Relaxed structures: Im-3 IrSb3(110) on Fd-3m Si(110)

2 cells of IrSb3(110) on 6 of Si(110), with [001] along [1-1-1]; the film is strained by +1.2% and +1.2% in the plane and −0.8% along its normal. The learned potential PET-MAD placed the film on the substrate, for up to three pairs of terminations. DFT then relaxed up to 6 Å on each side of the interface, with the rest of the substrate held and the rest of the film rigid, and the same atoms of each slab alone.

The interface (12 H, 32 Ir, 96 Sb and 144 Si atoms), relaxed in r2SCAN+rVV10:
284
Lattice="7.6806 5.431 0 -7.6806 10.862 0 0 0 64" pbc="T T F"
H 0.008 2.223 7.49
H -1.909 4.58 7.489
H 1.932 4.58 7.489
H 5.772 4.58 7.489
H -3.832 7.654 7.49
H 0.008 7.654 7.49
H 3.848 7.654 7.49
H -5.749 10.012 7.489
H -1.909 10.011 7.489
H 1.932 10.011 7.489
H -3.832 13.085 7.49
H 0.008 13.085 7.49
Si 0.008 1.355 8.706
Si -1.913 5.451 8.705
Si 1.927 5.451 8.705
Si 5.768 5.451 8.705
Si -3.832 6.786 8.706
Si 0.008 6.786 8.706
Si 3.849 6.786 8.706
Si -5.753 10.882 8.705
Si -1.913 10.882 8.705
Si 1.928 10.882 8.705
Si -3.832 12.217 8.706
Si 0.008 12.217 8.706
Si 0.006 2.723 10.606
Si 3.846 2.723 10.606
Si -1.913 4.077 10.604
Si 1.927 4.077 10.604
Si 5.767 4.077 10.604
Si -3.834 8.154 10.606
Si 0.006 8.154 10.606
Si 3.846 8.154 10.606
Si -5.754 9.508 10.604
Si -1.914 9.508 10.604
Si 1.927 9.508 10.604
Si 0.006 13.585 10.606
Si 0.004 1.359 12.518
Si -1.918 5.435 12.519
Si 1.922 5.435 12.519
Si 5.763 5.435 12.519
Si -3.836 6.79 12.518
Si 0.004 6.79 12.518
Si 3.844 6.79 12.518
Si -5.758 10.866 12.519
Si -1.918 10.866 12.519
Si 1.922 10.866 12.519
Si -3.836 12.221 12.518
Si 0.004 12.221 12.518
Si 0 2.716 14.433
Si 3.84 2.716 14.433
Si -1.92 4.073 14.433
Si 1.92 4.073 14.433
Si 5.76 4.073 14.433
Si -3.84 8.147 14.433
Si 0 8.146 14.433
Si 3.84 8.146 14.433
Si -5.76 9.504 14.433
Si -1.92 9.504 14.433
Si 1.92 9.504 14.433
Si 0 13.578 14.433
Si 0 1.358 16.353
Si -1.92 5.431 16.353
Si 1.92 5.431 16.353
Si 5.76 5.431 16.353
Si -3.84 6.789 16.353
Si 0 6.789 16.353
Si 3.84 6.789 16.353
Si -5.76 10.862 16.353
Si -1.92 10.862 16.353
Si 1.92 10.862 16.353
Si -3.84 12.22 16.353
Si 0 12.22 16.353
Si 0 2.716 18.273
Si 3.84 2.715 18.273
Si -1.92 4.073 18.273
Si 1.92 4.073 18.273
Si 5.76 4.073 18.273
Si -3.84 8.147 18.273
Si 0 8.146 18.273
Si 3.84 8.146 18.273
Si -5.76 9.504 18.273
Si -1.92 9.504 18.273
Si 1.92 9.504 18.273
Si 0 13.578 18.273
Si 0 1.358 20.193
Si -1.92 5.431 20.193
Si 1.92 5.431 20.193
Si 5.76 5.431 20.193
Si -3.84 6.789 20.193
Si 0 6.789 20.193
Si 3.84 6.789 20.193
Si -5.76 10.862 20.193
Si -1.92 10.862 20.193
Si 1.92 10.862 20.193
Si -3.84 12.22 20.193
Si 0 12.22 20.193
Si 0 2.716 22.113
Si 3.84 2.715 22.113
Si -1.92 4.073 22.113
Si 1.92 4.073 22.113
Si 5.76 4.073 22.113
Si -3.84 8.147 22.113
Si 0 8.146 22.113
Si 3.84 8.146 22.113
Si -5.76 9.504 22.113
Si -1.92 9.504 22.113
Si 1.92 9.504 22.113
Si 0 13.578 22.113
Si 0 1.358 24.033
Si -1.92 5.431 24.033
Si 1.92 5.431 24.033
Si 5.76 5.431 24.033
Si -3.84 6.789 24.033
Si 0 6.789 24.033
Si 3.84 6.789 24.033
Si -5.76 10.862 24.033
Si -1.92 10.862 24.033
Si 1.92 10.862 24.033
Si -3.84 12.22 24.033
Si 0 12.22 24.033
Si 0.047 2.721 25.94
Si -3.854 8.171 25.909
Si -1.912 9.471 25.925
Si 0.013 13.626 25.917
Si 3.811 2.725 25.972
Si -1.902 4.037 25.957
Si 1.925 4.116 26.017
Si 5.743 4.081 25.964
Si 0.04 8.142 25.952
Si 3.82 8.14 25.969
Si -5.743 9.541 25.98
Si 1.93 9.522 25.959
Si 0.086 1.336 27.829
Si -1.869 5.525 27.774
Si 5.766 5.566 27.8
Si -3.844 6.772 27.756
Si -1.902 10.901 27.799
Si 0.04 12.22 27.76
Si 0.056 6.835 27.911
Si 3.781 6.808 27.931
Si 1.929 10.842 27.899
Si -3.842 12.198 27.892
Si -5.743 10.738 28.041
Si 1.913 5.367 28.065
Si 3.622 8.421 29.634
Si 5.933 4.235 29.693
Si -3.812 8.059 29.692
Si 0.013 8.384 29.683
Si -1.973 9.575 29.722
Si 0.042 2.567 29.799
Si -2.253 4.474 29.773
Si -0.337 13.229 29.821
Si -3.664 13.604 29.835
Si -5.874 9.195 30.003
Si 1.828 9.83 30.037
Si 1.931 3.918 30.059
Ir -2.172 11.683 30.782
Ir 5.68 7.951 30.913
Sb 7.352 5.822 31.39
Sb -3.156 6.239 31.474
Sb -0.386 7.092 31.864
Sb -4.192 10.336 31.883
Sb 3.539 7.114 32.156
Sb -2.455 13.955 32.168
Sb 1.578 4.67 32.683
Sb -0.756 11.131 32.898
Sb 1.467 12.925 32.931
Sb -0.87 3.114 33.145
Sb 2.339 9.14 33.841
Ir -4.197 6.132 33.952
Sb -2.949 8.48 34.025
Ir -0.324 8.763 33.966
Sb -5.358 11.923 33.983
Ir -0.292 0.723 34.078
Ir 3.518 3.401 34.078
Sb 4.811 5.687 34.305
Sb 0.252 14.6 35.02
Sb -2.166 4.888 35.087
Sb 0.235 6.461 35.095
Sb -2.086 12.927 35.09
Sb 3.531 7.46 36.083
Sb -4.129 10.137 36.058
Sb -0.221 10.131 36.244
Sb 2.213 11.89 36.231
Sb -0.211 2.03 36.32
Sb 2.212 3.745 36.298
Ir -2.237 3.396 37.281
Ir 1.601 6.11 37.283
Ir -6.08 8.826 37.283
Ir -2.237 11.542 37.281
Sb 0.964 8.476 38.273
Sb 3.42 10.213 38.273
Sb -6.717 11.191 38.273
Sb -4.261 12.928 38.273
Sb -0.355 4.803 38.488
Sb -0.355 12.95 38.488
Sb 2.977 5.755 39.497
Sb 5.318 7.418 39.5
Sb -4.703 8.47 39.497
Sb -2.362 10.133 39.5
Ir -0.316 0.677 40.542
Ir 3.525 3.392 40.542
Ir -4.156 6.107 40.542
Sb -1.52 6.457 40.508
Ir -0.316 8.823 40.542
Sb -1.52 14.603 40.508
Sb 0.886 3.044 40.583
Sb 0.886 11.191 40.583
Sb 1.734 7.51 41.576
Sb 4.076 9.176 41.582
Sb -5.947 10.226 41.576
Sb -3.605 11.892 41.582
Sb -0.28 4.699 42.6
Sb -0.28 12.845 42.6
Sb 3.626 4.723 42.81
Sb 6.082 6.459 42.809
Sb -4.054 7.438 42.81
Sb -1.598 9.174 42.809
Ir -2.239 3.395 43.802
Ir 1.603 6.111 43.801
Ir -6.077 8.827 43.801
Ir -2.239 11.541 43.802
Sb -2.876 5.76 44.793
Sb -0.42 7.497 44.793
Sb -2.876 13.907 44.793
Sb -0.42 15.644 44.793
Sb 3.485 7.519 45.008
Sb -4.196 10.235 45.008
Sb -0.863 3.039 46.017
Sb 1.478 4.702 46.02
Sb -0.863 11.186 46.017
Sb 1.478 12.849 46.02
Sb 2.32 9.172 47.028
Sb -5.361 11.888 47.028
Ir -0.315 0.676 47.062
Ir 3.525 3.392 47.062
Sb 4.727 5.76 47.103
Ir -4.156 6.107 47.062
Sb -2.954 8.475 47.103
Ir -0.315 8.823 47.062
Sb -2.107 4.795 48.096
Sb 0.235 6.46 48.102
Sb -2.107 12.941 48.096
Sb 0.235 14.607 48.102
Sb 3.561 7.414 49.12
Sb -4.12 10.13 49.12
Sb -0.214 2.007 49.33
Sb 2.242 3.743 49.329
Sb -0.214 10.154 49.33
Sb 2.242 11.89 49.329
Ir -2.237 3.396 50.321
Ir 1.601 6.11 50.322
Ir -6.08 8.826 50.322
Ir -2.237 11.542 50.321
Sb 0.964 8.476 51.313
Sb 3.42 10.213 51.313
Sb -6.717 11.191 51.313
Sb -4.261 12.928 51.313
Sb -0.352 4.799 51.552
Sb -0.352 12.946 51.552
Sb 2.98 5.697 52.53
Sb 5.322 7.36 52.467
Sb -4.701 8.413 52.53
Sb -2.359 10.076 52.467
Ir -0.355 0.721 53.605
Ir 3.539 3.369 53.616
Ir -4.141 6.085 53.616
Sb -1.516 6.491 53.564
Ir -0.355 8.868 53.605
Sb -1.516 14.637 53.564
Sb 0.863 3.098 53.692
Sb 0.863 11.245 53.692
Sb 1.742 7.555 54.502
Sb -5.938 10.27 54.502
Sb 4.193 9.029 54.552
Sb -3.487 11.745 54.552
Sb -0.344 4.821 55.711
Sb -0.344 12.967 55.711
Sb 5.889 6.701 55.822
Sb -1.792 9.416 55.822
Sb 3.744 4.746 55.874
Sb -3.936 7.462 55.874
Ir 1.705 6.073 56.494
Ir -5.976 8.789 56.494

The strained slab of Im-3 IrSb3(110) alone (32 Ir and 96 Sb atoms), relaxed in r2SCAN+rVV10:
128
Lattice="7.6806 5.431 0 -7.6806 10.862 0 0 0 38.4" pbc="T T F"
Ir -1.996 3.138 6.546
Ir -2.19 11.912 6.468
Sb 6.714 6.061 6.835
Sb 4.678 3.343 6.981
Sb -2.68 5.595 7.142
Sb -0.25 7.301 7.197
Sb -3.993 10.327 7.23
Sb 3.616 7.394 7.356
Sb 1.591 13.082 8.246
Sb 1.486 5.001 8.417
Sb -0.718 11.333 8.395
Sb -0.722 3.266 8.679
Ir -4.127 6.208 9.338
Ir -0.25 8.873 9.349
Sb 2.395 9.24 9.281
Sb -5.281 11.964 9.277
Ir -0.235 0.828 9.423
Ir 3.571 3.513 9.357
Sb -2.886 8.575 9.361
Sb 4.823 5.822 9.511
Sb -2.067 13.049 10.416
Sb 0.315 14.712 10.375
Sb -2.131 5.001 10.533
Sb 0.249 6.597 10.517
Sb 3.596 7.544 11.45
Sb -4.063 10.23 11.422
Sb -0.171 10.251 11.642
Sb 2.262 11.991 11.616
Sb -0.153 2.111 11.709
Sb 2.287 3.845 11.655
Ir -2.183 3.5 12.665
Ir 1.655 6.214 12.667
Ir -6.025 8.93 12.667
Ir -2.183 11.646 12.665
Sb 1.018 8.58 13.658
Sb 3.474 10.317 13.657
Sb -6.662 11.295 13.658
Sb -4.206 13.032 13.657
Sb -0.301 4.907 13.872
Sb -0.301 13.054 13.872
Sb 3.032 5.859 14.881
Sb 5.373 7.522 14.884
Sb -4.649 8.574 14.881
Sb -2.308 10.237 14.884
Ir -0.261 0.78 15.927
Ir 3.579 3.496 15.927
Ir -4.101 6.211 15.927
Sb -1.466 6.561 15.892
Ir -0.261 8.927 15.927
Sb -1.466 14.707 15.892
Sb 0.941 3.148 15.967
Sb 0.941 11.295 15.967
Sb 1.788 7.614 16.96
Sb 4.13 9.28 16.966
Sb -5.893 10.33 16.96
Sb -3.551 11.995 16.966
Sb -0.225 4.803 17.985
Sb -0.225 12.949 17.985
Sb 3.681 4.827 18.194
Sb 6.137 6.563 18.193
Sb -4 7.542 18.194
Sb -1.544 9.278 18.193
Ir -2.185 3.499 19.186
Ir 1.658 6.215 19.185
Ir -6.023 8.931 19.185
Ir -2.185 11.645 19.186
Sb -2.822 5.864 20.177
Sb -0.366 7.601 20.177
Sb -2.822 14.011 20.177
Sb -0.366 15.748 20.177
Sb 3.54 7.623 20.392
Sb -4.141 10.338 20.392
Sb -0.809 3.143 21.401
Sb 1.533 4.806 21.404
Sb -0.809 11.29 21.401
Sb 1.533 12.953 21.404
Ir -0.261 0.78 22.446
Ir 3.579 3.496 22.446
Ir -4.102 6.212 22.446
Ir -0.261 8.927 22.446
Sb 2.375 9.276 22.412
Sb -5.306 11.992 22.412
Sb 4.781 5.864 22.487
Sb -2.899 8.579 22.487
Sb -2.052 4.899 23.48
Sb 0.29 6.565 23.486
Sb -2.052 13.045 23.48
Sb 0.29 14.711 23.486
Sb 3.615 7.518 24.504
Sb -4.065 10.234 24.504
Sb -0.16 2.111 24.714
Sb 2.296 3.847 24.713
Sb -0.16 10.258 24.714
Sb 2.296 11.994 24.713
Ir -2.183 3.5 25.705
Ir 1.655 6.214 25.706
Ir -6.025 8.93 25.706
Ir -2.183 11.646 25.705
Sb 1.018 8.58 26.697
Sb 3.474 10.317 26.697
Sb -6.662 11.295 26.697
Sb -4.206 13.032 26.697
Sb -0.298 4.903 26.936
Sb -0.298 13.05 26.936
Sb 3.034 5.801 27.914
Sb 5.376 7.464 27.851
Sb -4.646 8.517 27.914
Sb -2.304 10.18 27.851
Sb -1.462 6.595 28.948
Sb -1.462 14.742 28.948
Ir -0.301 0.825 28.989
Ir 3.594 3.474 29
Ir -4.087 6.189 29
Ir -0.301 8.972 28.989
Sb 0.918 3.202 29.076
Sb 0.918 11.349 29.076
Sb 1.797 7.659 29.886
Sb 4.248 9.133 29.936
Sb -5.884 10.374 29.886
Sb -3.433 11.848 29.936
Sb -0.289 4.925 31.095
Sb -0.289 13.072 31.095
Sb 5.943 6.805 31.207
Sb -1.737 9.52 31.207
Sb 3.799 4.85 31.258
Sb -3.882 7.566 31.258
Ir 1.76 6.177 31.878
Ir -5.921 8.893 31.878
